Relaxed structures from a DFT study of Bi at the coincidence interface of Cu(111) with O-terminated α-quartz SiO2(0001)

They can include metastable forms and reference structures, such as a clean host or a free molecule. Learned potentials proposed many of the starting structures, and made any amorphous part.

A periodic cell (BiCu86O36Si15), relaxed in r2SCAN with the first 21 atoms held:
138
Lattice="7.585 4.3792 0 -7.585 4.3792 0 0.9284 1.6236 25.1475" pbc="T T T"
Si -5.202 5.273 21.644
Si -0.145 5.273 21.644
Si 4.911 5.273 21.644
O -0.626 3.957 22.442
O 4.431 3.957 22.442
O 1.903 8.336 22.442
O -5.014 6.44 22.781
O 0.042 6.44 22.781
O 5.099 6.44 22.781
Cu -2.304 3.803 23.806
Cu 2.752 3.803 23.806
Cu 0.224 8.182 23.806
Cu 0.218 3.717 24.172
Cu -6.228 5.935 24.248
Cu -3.625 5.899 24.156
Cu -1.172 5.935 24.248
Cu 1.432 5.899 24.156
Cu 3.885 5.936 24.248
Cu 6.489 5.899 24.156
Cu -2.31 8.096 24.172
Cu 2.747 8.097 24.172
Cu -2.064 1.42 1.001
Cu 0.494 1.435 1.018
Cu -3.334 3.58 0.986
Cu 1.724 3.578 0.987
Cu -4.592 5.799 1.001
Cu -2.034 5.814 1.019
Cu 0.465 5.798 0.998
Cu 3.024 5.816 1.019
Cu -0.803 7.96 0.989
Cu -5.841 3.589 1.072
Cu -0.785 3.591 1.072
Cu 4.272 3.591 1.069
Cu -2.083 2.89 3.075
Cu 0.468 2.889 3.1
Cu 2.978 2.892 3.08
Cu -5.859 5.083 3.076
Cu -3.334 5.078 3.064
Cu -0.802 5.083 3.079
Cu 1.722 5.076 3.063
Cu 4.255 5.084 3.081
Cu 6.779 5.077 3.067
Cu -2.06 7.272 3.101
Cu 0.45 7.266 3.08
Cu 2.997 7.27 3.102
Cu -0.833 2.178 5.124
Cu 1.714 2.174 5.148
Cu -4.613 4.37 5.148
Cu -2.094 4.369 5.13
Cu 0.442 4.37 5.145
Cu 2.97 4.373 5.138
Cu -3.353 6.557 5.132
Cu 1.704 6.551 5.132
Cu 0.444 8.742 5.128
Cu 5.501 4.373 5.152
Cu -0.819 6.553 5.157
Cu 4.238 6.557 5.156
Cu 0.415 1.461 7.16
Cu 4.219 3.65 7.19
Cu -3.359 3.653 7.23
Cu -0.854 3.653 7.176
Cu 1.701 3.652 7.206
Cu -4.617 5.841 7.221
Cu -2.108 5.838 7.195
Cu 0.437 5.838 7.221
Cu 2.954 5.846 7.206
Cu 5.485 5.846 7.233
Cu -0.825 8.034 7.213
Cu 1.692 8.023 7.187
Cu 0.375 2.939 9.179
Cu -5.95 5.129 9.196
Cu -0.876 5.105 9.226
Cu 4.172 5.112 9.246
Cu -2.12 7.316 9.226
Cu -2.096 2.936 9.326
Cu 2.97 2.94 9.297
Cu -3.355 5.138 9.334
Cu 1.697 5.126 9.305
Cu 6.749 5.141 9.295
Cu 0.435 7.31 9.29
Cu 2.926 7.319 9.269
Cu 1.541 2.298 11.145
Cu 0.353 4.397 11.204
Cu 5.397 4.419 11.213
Cu -0.877 6.524 11.185
Cu 4.192 6.509 11.241
Cu 2.898 4.365 11.434
Cu 0.217 8.702 11.412
Cu -0.898 2.181 11.476
Cu -2.047 4.369 11.472
Cu 1.601 6.482 11.478
Cu -3.304 6.69 11.464
Bi -4.762 4.503 11.651
Cu 0.941 3.229 13.32
Cu -1.496 7.613 13.292
O 2.539 4.075 13.435
O -0.545 2.196 13.514
O -2.237 4.179 13.53
O 2.214 6.646 13.517
O 0.114 8.435 13.472
O -3.042 6.688 13.561
Cu 3.945 7.367 13.58
Si 2.433 5.338 14.432
Si 7.497 5.331 14.442
Si -2.582 5.438 14.48
O 3.864 5.631 15.179
O -6.266 5.725 15.16
O -1.242 5.873 15.29
O -3.747 5.013 15.534
O 1.28 5.067 15.535
O 6.395 4.996 15.585
Si -5.158 5.306 16.265
Si -0.11 5.339 16.313
Si 4.979 5.265 16.304
O -0.59 3.944 16.964
O 4.52 3.914 17.038
O 1.957 8.322 16.985
O -5.009 6.519 17.316
O 5.099 6.51 17.319
O 0.09 6.482 17.422
Si -1.552 3.231 18.056
Si 3.499 3.222 18.086
Si 1.009 7.621 18.097
O -2.51 4.342 18.725
O 2.542 4.356 18.719
O 0.038 8.732 18.74
O -0.622 2.505 19.154
O -3.191 6.866 19.202
O 1.953 6.918 19.196
Si -2.673 5.486 19.865
Si 2.396 5.509 19.855
Si 7.451 5.513 19.859
O 3.833 5.746 20.538
O -6.283 5.773 20.545
O -1.238 5.752 20.546
O -3.769 4.994 20.937
O 1.285 5.029 20.916
O 6.349 5.032 20.928

A periodic cell (BiCu86O36Si15), relaxed in r2SCAN with the first 21 atoms held:
138
Lattice="7.585 4.3792 0 -7.585 4.3792 0 0.9284 1.6236 25.1475" pbc="T T T"
Si -5.202 5.273 21.644
Si -0.145 5.273 21.644
Si 4.911 5.273 21.644
O -0.626 3.957 22.442
O 4.431 3.957 22.442
O 1.903 8.336 22.442
O -5.014 6.44 22.781
O 0.042 6.44 22.781
O 5.099 6.44 22.781
Cu -2.304 3.803 23.806
Cu 2.752 3.803 23.806
Cu 0.224 8.182 23.806
Cu 0.218 3.717 24.172
Cu -6.228 5.935 24.248
Cu -3.625 5.899 24.156
Cu -1.172 5.935 24.248
Cu 1.432 5.899 24.156
Cu 3.885 5.936 24.248
Cu 6.489 5.899 24.156
Cu -2.31 8.096 24.172
Cu 2.747 8.097 24.172
Cu -2.051 1.4 1.002
Cu 0.507 1.419 1.011
Cu -3.325 3.559 0.98
Cu 1.735 3.555 0.98
Cu -4.576 5.778 0.999
Cu -2.021 5.798 1.02
Cu 0.478 5.775 1.004
Cu 3.034 5.795 1.02
Cu -0.792 7.939 0.982
Cu -5.83 3.569 1.062
Cu -0.775 3.572 1.07
Cu 4.285 3.572 1.071
Cu -2.069 2.86 3.073
Cu 0.489 2.852 3.093
Cu 3.004 2.851 3.075
Cu -5.837 5.047 3.058
Cu -3.309 5.043 3.063
Cu -0.78 5.046 3.083
Cu 1.748 5.025 3.059
Cu 4.277 5.049 3.083
Cu 6.801 5.043 3.057
Cu -2.027 7.239 3.1
Cu 0.474 7.228 3.07
Cu 3.016 7.233 3.094
Cu -0.823 2.14 5.104
Cu 1.746 2.123 5.133
Cu -4.581 4.322 5.127
Cu -2.06 4.325 5.144
Cu 3.008 4.303 5.142
Cu -3.293 6.518 5.117
Cu 1.734 6.465 5.103
Cu 0.471 8.692 5.107
Cu 0.472 4.304 5.152
Cu 5.538 4.329 5.156
Cu -0.773 6.502 5.162
Cu 4.257 6.508 5.16
Cu 0.401 1.43 7.091
Cu -4.507 5.813 7.141
Cu 1.736 7.877 7.091
Cu -3.314 3.592 7.231
Cu -0.813 3.588 7.205
Cu 1.75 3.578 7.23
Cu 4.282 3.593 7.216
Cu 0.48 5.738 7.235
Cu 3.001 5.745 7.204
Cu -2.035 5.776 7.217
Cu 5.508 5.792 7.235
Cu -0.782 7.964 7.224
Cu 0.409 2.927 9.277
Bi -5.887 5.01 9.296
Cu -0.807 5.02 9.297
Cu 1.764 5.034 9.347
Cu 4.242 5.032 9.298
Cu 6.679 5.069 9.329
Cu 0.441 7.11 9.339
Cu 3.041 7.131 9.277
Cu -2.057 7.226 9.271
Cu -2.044 2.873 9.355
Cu 3.08 2.936 9.385
Cu -3.201 5.062 9.388
Cu 0.45 4.341 11.281
Cu 5.488 4.308 11.275
Cu -0.822 6.46 11.281
Cu 4.282 6.464 11.284
Cu 1.751 2.167 11.392
Cu -4.528 4.302 11.396
Cu -0.787 2.12 11.504
Cu -2.045 4.285 11.52
Cu 2.991 4.319 11.509
Cu -3.31 6.515 11.532
Cu 1.742 6.505 11.503
Cu 0.406 8.63 11.619
Cu 1.028 3.251 13.412
Cu -1.485 7.599 13.379
Cu 3.673 7.57 13.419
O -0.497 2.264 13.533
O -2.367 4.137 13.534
O 2.606 4.143 13.507
O 2.074 6.696 13.528
O -3.048 6.674 13.555
O 0.099 8.471 13.577
Si -2.645 5.413 14.484
Si 2.406 5.423 14.468
Si 7.467 5.4 14.496
O 3.789 5.784 15.247
O 1.262 1.416 15.257
O -1.285 5.822 15.276
O -3.806 5.035 15.55
O 1.239 5.085 15.539
O 6.315 5.076 15.584
Si -5.198 5.313 16.317
Si -0.152 5.331 16.321
Si 4.908 5.327 16.327
O -0.608 3.93 16.974
O 4.449 3.935 16.993
O 1.919 8.304 16.985
O -5.015 6.488 17.401
O 0.031 6.489 17.421
O 5.067 6.509 17.406
Si -1.564 3.243 18.09
Si 3.493 3.237 18.099
Si 0.967 7.616 18.101
O -2.511 4.381 18.727
O 2.533 4.367 18.729
O 0.014 8.75 18.733
O -0.623 2.532 19.188
O -3.153 6.917 19.205
O 1.911 6.913 19.202
Si -2.667 5.523 19.867
Si 2.389 5.518 19.865
Si 7.446 5.523 19.865
O -6.285 5.767 20.544
O -1.228 5.767 20.546
O 3.829 5.759 20.541
O -3.768 5.022 20.928
O 1.289 5.024 20.93
O 6.347 5.029 20.93
